Relaxed crystal structures

CuFeI4 (I-4), relaxed in r2SCAN+rVV10:
{"group": "I-4", "cell": {"a": 6.031, "c": 11.45}, "sites": [["Cu", "2a", 0, 0, 0], ["Fe", "2c", 0, 0.5, 0.25], ["I", "8g", 0.251, 0.2539, 0.1248]]}

CuFeO(PO4) (C2/c), relaxed in r2SCAN+rVV10:
{"group": "C2/c", "cell": {"a": 7.207, "b": 8.057, "c": 7.013, "beta": 121.27}, "sites": [["Fe", "4b", 0, 0.5, 0], ["Cu", "4c", 0.25, 0.25, 0], ["P", "4e", 0, 0.1481, 0.25], ["O", "4e", 0, 0.6208, 0.25], ["O", "8f", 0.0759, 0.268, 0.1313], ["O", "8f", 0.8096, 0.0386, 0.0922]]}

CuFe2O2F4 (P42/mnm), relaxed in r2SCAN+rVV10:
{"group": "P4_2/mnm", "cell": {"a": 4.534, "c": 9.437}, "sites": [["Cu", "2a", 0, 0, 0], ["Fe", "4e", 0, 0, 0.3535], ["O", "4f", 0.2958, 0.2958, 0], ["F", "8j", 0.302, 0.302, 0.3188]]}

CuFeO(AsO4) (C2/c), relaxed in r2SCAN+rVV10:
{"group": "C2/c", "cell": {"a": 7.38, "b": 8.332, "c": 7.115, "beta": 121.43}, "sites": [["Fe", "4b", 0, 0.5, 0], ["Cu", "4c", 0.25, 0.25, 0], ["As", "4e", 0, 0.1508, 0.25], ["O", "4e", 0, 0.6217, 0.25], ["O", "8f", 0.0937, 0.282, 0.1384], ["O", "8f", 0.7989, 0.0349, 0.0725]]}

CuFeO(AsO4) (C2/c), relaxed in r2SCAN+U:
{"group": "C2/c", "cell": {"a": 7.415, "b": 8.371, "c": 7.159, "beta": 121.61}, "sites": [["Fe", "4b", 0, 0.5, 0], ["Cu", "4c", 0.25, 0.25, 0], ["As", "4e", 0, 0.1514, 0.25], ["O", "4e", 0, 0.6228, 0.25], ["O", "8f", 0.0913, 0.2811, 0.1361], ["O", "8f", 0.799, 0.0356, 0.0747]]}

CuFeVO5 (C2/c), relaxed in r2SCAN+rVV10:
{"group": "C2/c", "cell": {"a": 7.456, "b": 8.31, "c": 7.24, "beta": 121.78}, "sites": [["Fe", "4b", 0, 0.5, 0], ["Cu", "4c", 0.25, 0.25, 0], ["V", "4e", 0, 0.1522, 0.25], ["O", "4e", 0, 0.6204, 0.25], ["O", "8f", 0.0862, 0.28, 0.1248], ["O", "8f", 0.7947, 0.0337, 0.0818]]}

CuFeO(PO4) (C2/c), relaxed in r2SCAN+rVV10:
{"group": "C2/c", "cell": {"a": 7.915, "b": 7.213, "c": 7.344, "beta": 125.66}, "sites": [["Fe", "4b", 0, 0.5, 0], ["Cu", "4c", 0.25, 0.25, 0], ["P", "4e", 0, 0.1165, 0.25], ["O", "4e", 0, 0.6119, 0.25], ["O", "8f", -0.0066, 0.2352, 0.0748], ["O", "8f", 0.8107, 0.985, 0.152]]}

CuFeO(AsO4) (C2/c), relaxed in r2SCAN+rVV10:
{"group": "C2/c", "cell": {"a": 8.106, "b": 7.419, "c": 7.481, "beta": 126.31}, "sites": [["Fe", "4b", 0, 0.5, 0], ["Cu", "4c", 0.25, 0.25, 0], ["As", "4e", 0, 0.1159, 0.25], ["O", "4e", 0, 0.6077, 0.25], ["O", "8f", 0.9819, 0.2403, 0.0534], ["O", "8f", 0.8023, 0.9712, 0.1594]]}

CuFeO(PO4) (C2/c), relaxed in r2SCAN+U:
{"group": "C2/c", "cell": {"a": 7.957, "b": 7.249, "c": 7.399, "beta": 125.9}, "sites": [["Fe", "4b", 0, 0.5, 0], ["Cu", "4c", 0.25, 0.25, 0], ["P", "4e", 0, 0.1177, 0.25], ["O", "4e", 0, 0.6142, 0.25], ["O", "8f", 0.9967, 0.2362, 0.0782], ["O", "8f", 0.8106, 0.9869, 0.1487]]}

CuFeOF3 (P21), relaxed in r2SCAN+rVV10:
{"group": "P2_1", "cell": {"a": 4.611, "b": 4.624, "c": 6.208, "beta": 94.07}, "sites": [["Cu", "2a", 0.2542, 0, 0.8725], ["Fe", "2a", 0.2052, 0.0364, 0.3942], ["O", "2a", 0.9387, 0.3307, 0.3709], ["F", "2a", 0.5324, 0.7479, 0.3941], ["F", "2a", 0.968, 0.3152, 0.8537], ["F", "2a", 0.5629, 0.6983, 0.8774]]}
